Relaxed structures: Ba2CdAsBi

Films of Ba2CdAsBi with (110) faces were cut to different thicknesses. Each has the bulk's composition, and bare surfaces. Indices refer to the conventional cell of the ordered crystal (Cmc21). The in-plane lattice was held at the bulk's, and all atoms relaxed.

The (110) surface of Ba2CdAsBi (Cmc21), 4.6 Å film, relaxed in HSE06:
10
Lattice="8.5537 0 0 0 9.1935 0 0 0 17.233" pbc="T T F"
Ba 4.457 0.165 6.47
As 6.312 2.482 7.039
Ba 0.266 4.162 7.846
Cd 7.719 0.506 7.965
Bi 6.264 7.03 8.375
Bi 1.987 0.9 8.858
Cd 3.442 7.424 9.269
Ba 4.543 3.769 9.387
As 2.035 5.448 10.194
Ba 0.18 7.765 10.763

The (110) surface of Ba2CdAsBi (Cmc21), 4.6 Å film, relaxed in PBEsol:
10
Lattice="8.4246 0 0 0 9.0289 0 0 0 17.233" pbc="T T F"
Ba 4.378 0.144 6.49
As 6.194 2.46 7.055
Ba 0.315 4.057 7.807
Cd 7.579 0.502 7.998
Bi 6.175 6.87 8.369
Bi 1.963 0.918 8.864
Cd 3.367 7.287 9.235
Ba 4.527 3.732 9.426
As 1.982 5.328 10.178
Ba 0.165 7.644 10.743

The (110) surface of Ba2CdAsBi (Cmc21), 4.6 Å film, relaxed in r2SCAN:
10
Lattice="8.549 0 0 0 9.197 0 0 0 17.233" pbc="T T F"
Ba 4.457 0.147 6.461
As 6.303 2.47 7.056
Ba 0.274 4.16 7.828
Cd 7.709 0.501 7.98
Bi 6.261 7.02 8.39
Bi 1.987 0.914 8.843
Cd 3.435 7.432 9.253
Ba 4.548 3.773 9.405
As 2.029 5.463 10.177
Ba 0.183 7.786 10.772

The (110) surface of Ba2CdAsBi (Cmc21), 9.1 Å film, relaxed in HSE06:
20
Lattice="8.5537 0 0 0 9.1935 0 0 0 21.8005" pbc="T T F"
Ba 4.488 0.596 6.477
As 6.388 2.822 7.274
Ba 0.787 3.609 7.491
Bi 6.017 7.263 8.113
Cd 3.105 6.987 8.507
Bi 1.725 0.457 8.639
Cd 7.158 0.835 8.838
Ba 5.312 4.164 9.934
As 2.201 5.033 10.059
Ba 0.025 7.218 10.599
Ba 4.302 8.642 11.202
As 6.478 1.634 11.741
Ba 1.035 2.504 11.867
Cd 2.881 5.832 12.963
Bi 6.002 6.21 13.162
Cd 7.382 8.874 13.294
Bi 1.74 8.598 13.687
Ba 5.064 3.058 14.309
As 2.111 3.846 14.526
Ba 0.212 6.071 15.324

The (110) surface of Ba2CdAsBi (Cmc21), 9.1 Å film, relaxed in PBEsol:
20
Lattice="8.4246 0 0 0 9.0289 0 0 0 21.8005" pbc="T T F"
Ba 4.414 0.576 6.515
As 6.277 2.8 7.306
Ba 0.769 3.627 7.531
Bi 5.962 7.115 8.137
Cd 3.055 6.869 8.504
Bi 1.7 0.49 8.665
Cd 7.037 0.848 8.894
Ba 5.232 4.083 9.965
As 2.173 4.956 10.102
Ba 0.026 7.129 10.621
Ba 4.238 8.448 11.18
As 6.385 1.591 11.698
Ba 1.019 2.465 11.836
Cd 2.825 5.7 12.907
Bi 5.913 6.057 13.135
Cd 7.267 8.708 13.296
Bi 1.75 8.462 13.664
Ba 4.982 2.921 14.27
As 2.065 3.748 14.495
Ba 0.202 5.971 15.286

The (110) surface of Ba2CdAsBi (Cmc21), 9.1 Å film, relaxed in r2SCAN:
20
Lattice="8.549 0 0 0 9.197 0 0 0 21.8005" pbc="T T F"
Ba 4.491 0.581 6.455
As 6.378 2.815 7.276
Ba 0.778 3.652 7.48
Bi 6.026 7.252 8.109
Cd 3.105 6.995 8.499
Bi 1.73 0.474 8.627
Cd 7.155 0.836 8.839
Ba 5.304 4.159 9.94
As 2.197 5.051 10.067
Ba 0.025 7.244 10.605
Ba 4.299 8.622 11.196
As 6.471 1.619 11.734
Ba 1.029 2.511 11.86
Cd 2.88 5.834 12.962
Bi 6.004 6.196 13.174
Cd 7.379 8.872 13.302
Bi 1.751 8.615 13.692
Ba 5.052 3.018 14.321
As 2.103 3.854 14.524
Ba 0.216 6.088 15.345

The (110) surface of Ba2CdAsBi (Cmc21), 13.7 Å film, relaxed in HSE06:
30
Lattice="8.5537 0 0 0 9.1935 0 0 0 26.368" pbc="T T F"
Ba 4.48 0.572 6.425
As 6.367 2.803 7.228
Ba 0.738 3.636 7.505
Bi 5.999 7.243 8.069
Cd 3.096 6.991 8.541
Bi 1.728 0.475 8.602
Cd 7.148 0.854 8.834
Ba 5.3 4.112 9.911
As 2.135 5.023 10.097
Ba 8.499 7.326 10.64
Ba 4.36 8.701 11.135
As 6.618 1.582 11.713
Ba 1.143 2.422 11.867
Cd 2.903 5.691 12.72
Bi 5.987 6.13 12.876
Bi 1.71 8.468 13.492
Cd 7.18 8.907 13.648
Ba 5.42 2.982 14.501
As 2.341 3.822 14.655
Ba 0.083 5.897 15.233
Ba 4.223 7.272 15.728
As 6.411 0.381 16.271
Ba 1.024 1.292 16.457
Cd 2.871 4.55 17.534
Bi 6.005 4.929 17.766
Cd 7.373 7.607 17.827
Bi 1.722 7.355 18.299
Ba 5.015 1.768 18.863
As 2.09 2.601 19.14
Ba 0.203 4.832 19.943

The (110) surface of Ba2CdAsBi (Cmc21), 13.7 Å film, relaxed in PBEsol:
30
Lattice="8.4246 0 0 0 9.0289 0 0 0 26.368" pbc="T T F"
Ba 4.402 0.547 6.487
As 6.252 2.777 7.276
Ba 0.713 3.662 7.56
Bi 5.944 7.093 8.121
Cd 3.045 6.877 8.563
Bi 1.709 0.522 8.661
Cd 7.04 0.862 8.894
Ba 5.203 4.022 9.955
As 2.101 4.946 10.143
Ba 8.378 7.228 10.675
Ba 4.291 8.523 11.142
As 6.517 1.56 11.711
Ba 1.128 2.411 11.884
Cd 2.86 5.6 12.733
Bi 5.917 5.989 12.868
Bi 1.704 8.347 13.5
Cd 7.073 8.737 13.635
Ba 5.34 2.897 14.484
As 2.305 3.747 14.657
Ba 0.078 5.813 15.226
Ba 4.165 7.108 15.693
As 6.313 0.361 16.225
Ba 0.991 1.286 16.413
Cd 2.828 4.445 17.474
Bi 5.921 4.786 17.707
Cd 7.257 7.459 17.805
Bi 1.732 7.243 18.247
Ba 4.925 1.645 18.808
As 2.04 2.53 19.092
Ba 0.19 4.761 19.881

The (110) surface of Ba2CdAsBi (Cmc21), 13.7 Å film, relaxed in r2SCAN:
30
Lattice="8.549 0 0 0 9.197 0 0 0 26.368" pbc="T T F"
Ba 4.482 0.558 6.397
As 6.359 2.797 7.221
Ba 0.729 3.684 7.487
Bi 6.008 7.231 8.055
Cd 3.096 6.999 8.525
Bi 1.733 0.495 8.584
Cd 7.149 0.855 8.823
Ba 5.289 4.105 9.908
As 2.131 5.042 10.098
Ba 8.496 7.35 10.637
Ba 4.354 8.686 11.121
As 6.608 1.574 11.708
Ba 1.138 2.438 11.863
Cd 2.901 5.698 12.723
Bi 5.994 6.117 12.872
Bi 1.719 8.486 13.496
Cd 7.175 8.905 13.645
Ba 5.413 2.968 14.505
As 2.333 3.832 14.66
Ba 0.079 5.917 15.247
Ba 4.222 7.254 15.731
As 6.406 0.364 16.27
Ba 1.014 1.302 16.46
Cd 2.875 4.551 17.545
Bi 6.008 4.911 17.784
Cd 7.371 7.604 17.843
Bi 1.733 7.372 18.313
Ba 5.003 1.722 18.881
As 2.084 2.609 19.147
Ba 0.208 4.848 19.971

The (110) surface of Ba2CdAsBi (Cmc21), 18.3 Å film, relaxed in HSE06:
40
Lattice="8.5537 0 0 0 9.1935 0 0 0 30.9355" pbc="T T F"
Ba 4.469 0.558 6.392
As 6.357 2.79 7.198
Ba 0.723 3.633 7.496
Bi 5.992 7.224 8.029
Cd 3.087 6.975 8.518
Bi 1.719 0.462 8.571
Cd 7.143 0.835 8.792
Ba 5.289 4.097 9.884
As 2.127 5.017 10.101
Ba 8.489 7.324 10.624
Ba 4.362 8.683 11.091
As 6.613 1.562 11.676
Ba 1.12 2.42 11.852
Cd 2.9 5.694 12.729
Bi 5.978 6.111 12.832
Bi 1.731 8.481 13.453
Cd 7.199 8.927 13.64
Ba 5.405 2.929 14.477
As 2.259 3.788 14.655
Ba 0.008 5.999 15.266
Ba 4.284 7.335 15.669
As 6.536 0.353 16.28
Ba 1.128 1.212 16.458
Cd 2.922 4.408 17.296
Bi 6.007 4.854 17.483
Bi 1.702 7.223 18.103
Cd 7.177 7.64 18.206
Ba 5.397 1.721 19.084
As 2.336 2.578 19.259
Ba 0.085 4.651 19.844
Ba 4.212 6.01 20.312
As 6.403 8.318 20.835
Ba 1.012 0.043 21.052
Cd 2.866 3.305 22.143
Bi 5.995 3.679 22.365
Cd 7.363 6.359 22.418
Bi 1.715 6.111 22.907
Ba 5 0.508 23.44
As 2.08 1.351 23.738
Ba 0.193 3.583 24.544

The (110) surface of Ba2CdAsBi (Cmc21), 18.3 Å film, relaxed in PBEsol:
40
Lattice="8.4246 0 0 0 9.0289 0 0 0 30.9355" pbc="T T F"
Ba 4.392 0.549 6.479
As 6.242 2.779 7.272
Ba 0.696 3.679 7.575
Bi 5.938 7.09 8.107
Cd 3.035 6.879 8.562
Bi 1.699 0.526 8.656
Cd 7.033 0.86 8.881
Ba 5.189 4.021 9.953
As 2.092 4.958 10.168
Ba 8.365 7.242 10.685
Ba 4.291 8.515 11.126
As 6.511 1.55 11.7
Ba 1.104 2.422 11.89
Cd 2.857 5.612 12.766
Bi 5.907 5.982 12.855
Bi 1.723 8.372 13.489
Cd 7.092 8.763 13.654
Ba 5.316 2.847 14.478
As 2.222 3.72 14.668
Ba 0.01 5.909 15.27
Ba 4.223 7.187 15.665
As 6.435 0.347 16.267
Ba 1.104 1.22 16.457
Cd 2.88 4.333 17.282
Bi 5.936 4.724 17.447
Bi 1.695 7.113 18.081
Cd 7.069 7.484 18.169
Ba 5.316 1.645 19.045
As 2.299 2.517 19.236
Ba 0.079 4.58 19.81
Ba 4.153 5.854 20.251
As 6.305 8.137 20.768
Ba 0.977 0.046 20.982
Cd 2.821 3.207 22.055
Bi 5.911 3.541 22.279
Cd 7.247 6.217 22.373
Bi 1.725 6.006 22.828
Ba 4.908 0.388 23.361
As 2.029 1.288 23.663
Ba 0.179 3.518 24.457

The (110) surface of Ba2CdAsBi (Cmc21), 18.3 Å film, relaxed in r2SCAN:
40
Lattice="8.549 0 0 0 9.197 0 0 0 30.9355" pbc="T T F"
Ba 4.471 0.551 6.356
As 6.349 2.79 7.185
Ba 0.714 3.69 7.471
Bi 6.001 7.218 8.008
Bi 1.724 0.489 8.546
Cd 3.087 6.991 8.496
Cd 7.146 0.842 8.774
Ba 5.277 4.096 9.874
As 2.122 5.042 10.095
Ba 8.484 7.355 10.615
Ba 4.356 8.675 11.072
As 6.604 1.559 11.666
Ba 1.115 2.443 11.842
Cd 2.899 5.706 12.726
Bi 5.984 6.102 12.821
Bi 1.74 8.505 13.451
Cd 7.194 8.93 13.633
Ba 5.396 2.917 14.473
As 2.253 3.802 14.656
Ba 0.006 6.019 15.269
Ba 4.281 7.32 15.666
As 6.527 0.341 16.28
Ba 1.122 1.226 16.462
Cd 2.919 4.41 17.302
Bi 6.014 4.834 17.484
Bi 1.71 7.237 18.115
Cd 7.174 7.633 18.21
Ba 5.39 1.7 19.093
As 2.329 2.584 19.27
Ba 0.082 4.665 19.864
Ba 4.21 5.984 20.321
As 6.397 8.297 20.841
Ba 1.002 0.046 21.062
Cd 2.871 3.3 22.161
Bi 5.998 3.654 22.389
Cd 7.361 6.349 22.44
Bi 1.726 6.122 22.927
Ba 4.988 0.452 23.465
As 2.075 1.353 23.751
Ba 0.197 3.592 24.579
